Relaxed structures: P63/mmc MoS2(0001) on Fd-3m Si(110)

10 cells of MoS2(0001) on 4 of Si(110), with [1-100] along [001]; the film is strained by −1.2% and −3.2% in the plane and +1.6% along its normal. The learned potential PET-MAD placed the film on the substrate, for up to three pairs of terminations. DFT then relaxed up to 6 Å on each side of the interface, with the rest of the substrate held and the rest of the film rigid, and the same atoms of each slab alone.

The interface (8 H, 40 Mo, 80 S and 96 Si atoms), relaxed in r2SCAN+rVV10:
224
Lattice="0 5.431 0 -15.3612 0 0 0 0 60.48" pbc="T T F"
H -15.353 2.223 7.108
H -11.513 2.223 7.108
H -7.673 2.223 7.108
H -3.832 2.223 7.108
H -13.43 4.58 7.108
H -9.589 4.58 7.108
H -5.749 4.58 7.108
H -1.909 4.58 7.108
Si -13.434 0.02 8.323
Si -9.593 0.02 8.323
Si -5.753 0.02 8.323
Si -1.913 0.02 8.323
Si -15.353 1.355 8.324
Si -11.513 1.355 8.324
Si -7.672 1.355 8.324
Si -3.832 1.355 8.324
Si -15.355 2.723 10.224
Si -11.515 2.723 10.224
Si -7.675 2.723 10.224
Si -3.834 2.723 10.224
Si -13.434 4.077 10.222
Si -9.594 4.077 10.222
Si -5.754 4.077 10.222
Si -1.913 4.077 10.222
Si -13.439 0.004 12.138
Si -9.598 0.004 12.138
Si -5.758 0.004 12.138
Si -1.918 0.004 12.138
Si -15.357 1.359 12.136
Si -11.517 1.359 12.136
Si -7.677 1.359 12.136
Si -3.836 1.359 12.136
Si -11.521 2.716 14.051
Si -7.681 2.716 14.051
Si -3.84 2.716 14.051
Si 0 2.716 14.051
Si -13.441 4.073 14.051
Si -9.601 4.073 14.051
Si -5.76 4.073 14.051
Si -1.92 4.073 14.051
Si -13.441 0 15.971
Si -9.601 0 15.971
Si -5.76 0 15.971
Si -1.92 0 15.971
Si -11.521 1.358 15.971
Si -7.681 1.358 15.971
Si -3.84 1.358 15.971
Si 0 1.358 15.971
Si -11.521 2.716 17.891
Si -7.681 2.716 17.891
Si -3.84 2.716 17.891
Si 0 2.716 17.891
Si -13.441 4.073 17.891
Si -9.601 4.073 17.891
Si -5.76 4.073 17.891
Si -1.92 4.073 17.891
Si -13.441 0 19.811
Si -9.601 0 19.811
Si -5.76 0 19.811
Si -1.92 0 19.811
Si -11.521 1.358 19.811
Si -7.681 1.358 19.811
Si -3.84 1.358 19.811
Si 0 1.358 19.811
Si -11.521 2.716 21.731
Si -7.681 2.716 21.731
Si -3.84 2.716 21.731
Si 0 2.716 21.731
Si -13.441 4.073 21.731
Si -9.601 4.073 21.731
Si -5.76 4.073 21.731
Si -1.92 4.073 21.731
Si -13.441 0 23.652
Si -9.601 0 23.652
Si -5.76 0 23.652
Si -1.92 0 23.652
Si -11.521 1.358 23.652
Si -7.681 1.358 23.652
Si -3.84 1.358 23.652
Si 0 1.358 23.652
Si -15.353 2.732 25.567
Si -11.514 2.692 25.602
Si -7.688 2.692 25.603
Si -3.851 2.732 25.568
Si -13.428 4.072 25.575
Si -9.601 4.052 25.589
Si -5.775 4.072 25.576
Si -1.921 4.08 25.567
Si -1.921 0.151 27.402
Si -13.462 0.069 27.453
Si -5.744 0.066 27.457
Si -11.501 1.315 27.525
Si -7.704 1.313 27.525
Si -15.347 1.445 27.522
Si -3.859 1.442 27.523
Si -9.603 5.38 27.545
Si -1.921 3.768 28.757
Si -13.502 3.794 28.962
Si -5.705 3.799 28.978
Si -9.605 3.901 29.346
Si -11.57 2.684 29.385
Si -7.639 2.686 29.383
Si -3.779 2.664 29.516
Si -0.064 2.663 29.518
S -9.599 4.601 31.738
S -11.168 1.864 31.803
S -8.027 1.865 31.796
S -12.717 4.622 31.831
S -6.476 4.621 31.825
S -14.231 1.871 31.885
S -4.961 1.871 31.88
S -1.915 1.88 31.906
S -3.43 4.627 31.899
S -0.4 4.627 31.901
Mo -9.596 0.983 33.413
Mo -6.538 0.984 33.447
Mo -14.207 3.684 33.445
Mo -11.135 3.676 33.358
Mo -8.059 3.676 33.353
Mo -4.986 3.684 33.44
Mo -12.656 0.983 33.452
Mo -3.455 0.987 33.501
Mo -0.378 0.987 33.503
Mo -1.916 3.686 33.48
S -9.595 4.594 34.941
S -11.105 1.908 34.992
S -8.086 1.909 34.988
S -5.022 1.894 35.047
S -12.632 4.588 34.995
S -6.561 4.589 34.99
S -14.172 1.894 35.051
S -1.917 1.894 35.082
S -3.471 4.592 35.054
S -0.364 4.592 35.056
S -12.671 1.015 38.145
S -9.599 1.015 38.145
S -6.527 1.015 38.145
S -3.455 1.015 38.145
S -0.382 1.015 38.145
S -14.207 3.731 38.145
S -11.135 3.731 38.145
S -8.063 3.731 38.145
S -4.991 3.731 38.145
S -1.919 3.731 38.145
Mo -14.208 1.926 39.722
Mo -11.135 1.926 39.722
Mo -8.063 1.926 39.722
Mo -4.991 1.926 39.722
Mo -1.919 1.926 39.722
Mo -12.671 4.642 39.722
Mo -9.599 4.642 39.722
Mo -6.527 4.642 39.722
Mo -3.455 4.642 39.722
Mo -0.383 4.642 39.722
S -12.671 1.016 41.298
S -9.599 1.016 41.298
S -6.527 1.016 41.298
S -3.454 1.016 41.298
S -0.382 1.016 41.298
S -14.207 3.731 41.298
S -11.135 3.731 41.298
S -8.063 3.731 41.298
S -4.99 3.731 41.298
S -1.918 3.731 41.298
S -14.207 1.923 44.444
S -11.135 1.923 44.444
S -8.063 1.923 44.444
S -4.991 1.923 44.444
S -1.918 1.923 44.444
S -12.671 4.639 44.444
S -9.599 4.639 44.444
S -6.527 4.639 44.444
S -3.454 4.639 44.444
S -0.382 4.639 44.444
Mo -12.671 1.012 46.021
Mo -9.599 1.012 46.021
Mo -6.527 1.012 46.021
Mo -3.455 1.012 46.021
Mo -0.383 1.012 46.021
Mo -14.208 3.728 46.021
Mo -11.135 3.728 46.021
Mo -8.063 3.728 46.021
Mo -4.991 3.728 46.021
Mo -1.919 3.728 46.021
S -14.207 1.924 47.597
S -11.135 1.924 47.597
S -8.063 1.924 47.597
S -4.99 1.924 47.597
S -1.918 1.924 47.597
S -12.671 4.64 47.597
S -9.599 4.64 47.597
S -6.527 4.64 47.597
S -3.454 4.64 47.597
S -0.382 4.64 47.597
S -12.681 1.011 50.641
S -9.609 1.011 50.641
S -6.537 1.011 50.641
S -3.465 1.011 50.641
S -0.392 1.011 50.641
S -14.217 3.726 50.641
S -11.145 3.726 50.641
S -8.073 3.726 50.641
S -5.001 3.726 50.641
S -1.929 3.726 50.641
Mo -14.218 1.92 52.217
Mo -11.145 1.92 52.217
Mo -8.073 1.92 52.217
Mo -5.001 1.92 52.217
Mo -1.929 1.92 52.217
Mo -12.682 4.636 52.217
Mo -9.609 4.636 52.217
Mo -6.537 4.636 52.217
Mo -3.465 4.636 52.217
Mo -0.393 4.636 52.217
S -12.68 1.011 53.794
S -9.608 1.011 53.794
S -6.536 1.011 53.794
S -3.463 1.011 53.794
S -0.391 1.011 53.794
S -14.216 3.727 53.794
S -11.144 3.727 53.794
S -8.072 3.727 53.794
S -5 3.727 53.794
S -1.927 3.727 53.794

The strained slab of P63/mmc MoS2(0001) alone (40 Mo and 80 S atoms), relaxed in r2SCAN+rVV10:
120
Lattice="0 5.431 0 -15.3612 0 0 0 0 35.84" pbc="T T F"
S -14.212 1.977 6.998
S -11.139 1.976 6.998
S -8.067 1.976 6.999
S -4.995 1.976 6.998
S -1.923 1.977 6.997
S -12.675 4.692 6.998
S -9.604 4.692 6.998
S -6.531 4.692 6.999
S -3.459 4.692 6.997
S -0.387 4.692 6.997
Mo -12.677 1.065 8.574
Mo -9.604 1.064 8.575
Mo -6.532 1.064 8.575
Mo -3.46 1.065 8.573
Mo -0.388 1.065 8.573
Mo -14.213 3.78 8.574
Mo -11.14 3.78 8.575
Mo -8.068 3.78 8.575
Mo -4.996 3.78 8.574
Mo -1.924 3.78 8.573
S -14.213 1.978 10.15
S -4.995 1.978 10.15
S -1.923 1.978 10.149
S -3.459 4.694 10.149
S -0.388 4.694 10.149
S -11.14 1.978 10.15
S -8.068 1.977 10.151
S -12.677 4.694 10.15
S -9.604 4.693 10.151
S -6.531 4.693 10.151
S -12.681 1.06 13.195
S -9.609 1.06 13.195
S -6.537 1.06 13.195
S -3.465 1.06 13.195
S -0.392 1.06 13.195
S -14.217 3.775 13.195
S -11.145 3.775 13.195
S -8.073 3.775 13.195
S -5.001 3.775 13.195
S -1.928 3.775 13.195
Mo -14.217 1.971 14.772
Mo -11.145 1.971 14.772
Mo -8.073 1.971 14.772
Mo -5.001 1.971 14.772
Mo -1.929 1.971 14.772
Mo -12.681 4.686 14.772
Mo -9.609 4.686 14.772
Mo -6.537 4.686 14.772
Mo -3.465 4.686 14.772
Mo -0.392 4.686 14.772
S -12.681 1.06 16.348
S -9.609 1.06 16.348
S -6.537 1.06 16.348
S -3.464 1.06 16.348
S -0.392 1.06 16.348
S -14.217 3.775 16.348
S -11.145 3.775 16.348
S -8.073 3.775 16.348
S -5 3.775 16.348
S -1.928 3.775 16.348
S -14.217 1.968 19.494
S -11.145 1.968 19.494
S -8.073 1.968 19.494
S -5 1.968 19.494
S -1.928 1.968 19.494
S -12.681 4.683 19.494
S -9.609 4.683 19.494
S -6.537 4.683 19.494
S -3.464 4.683 19.494
S -0.392 4.683 19.494
Mo -12.681 1.056 21.07
Mo -9.609 1.056 21.07
Mo -6.537 1.056 21.07
Mo -3.465 1.056 21.07
Mo -0.392 1.056 21.07
Mo -14.217 3.772 21.07
Mo -11.145 3.772 21.07
Mo -8.073 3.772 21.07
Mo -5.001 3.772 21.07
Mo -1.929 3.772 21.07
S -14.217 1.968 22.647
S -11.145 1.968 22.647
S -8.072 1.968 22.647
S -5 1.968 22.647
S -1.928 1.968 22.647
S -12.681 4.684 22.647
S -9.609 4.684 22.647
S -6.536 4.684 22.647
S -3.464 4.684 22.647
S -0.392 4.684 22.647
S -12.691 1.055 25.69
S -9.619 1.055 25.69
S -6.547 1.055 25.69
S -3.474 1.055 25.69
S -0.402 1.055 25.69
S -14.227 3.771 25.69
S -11.155 3.771 25.69
S -8.083 3.771 25.69
S -5.011 3.771 25.69
S -1.938 3.771 25.69
Mo -14.227 1.965 27.267
Mo -11.155 1.965 27.267
Mo -8.083 1.965 27.267
Mo -5.011 1.965 27.267
Mo -1.938 1.965 27.267
Mo -12.691 4.68 27.267
Mo -9.619 4.68 27.267
Mo -6.547 4.68 27.267
Mo -3.475 4.68 27.267
Mo -0.402 4.68 27.267
S -12.69 1.056 28.843
S -9.618 1.056 28.843
S -6.546 1.056 28.843
S -3.473 1.056 28.843
S -0.401 1.056 28.843
S -14.226 3.771 28.843
S -11.154 3.771 28.843
S -8.082 3.771 28.843
S -5.01 3.771 28.843
S -1.937 3.771 28.843
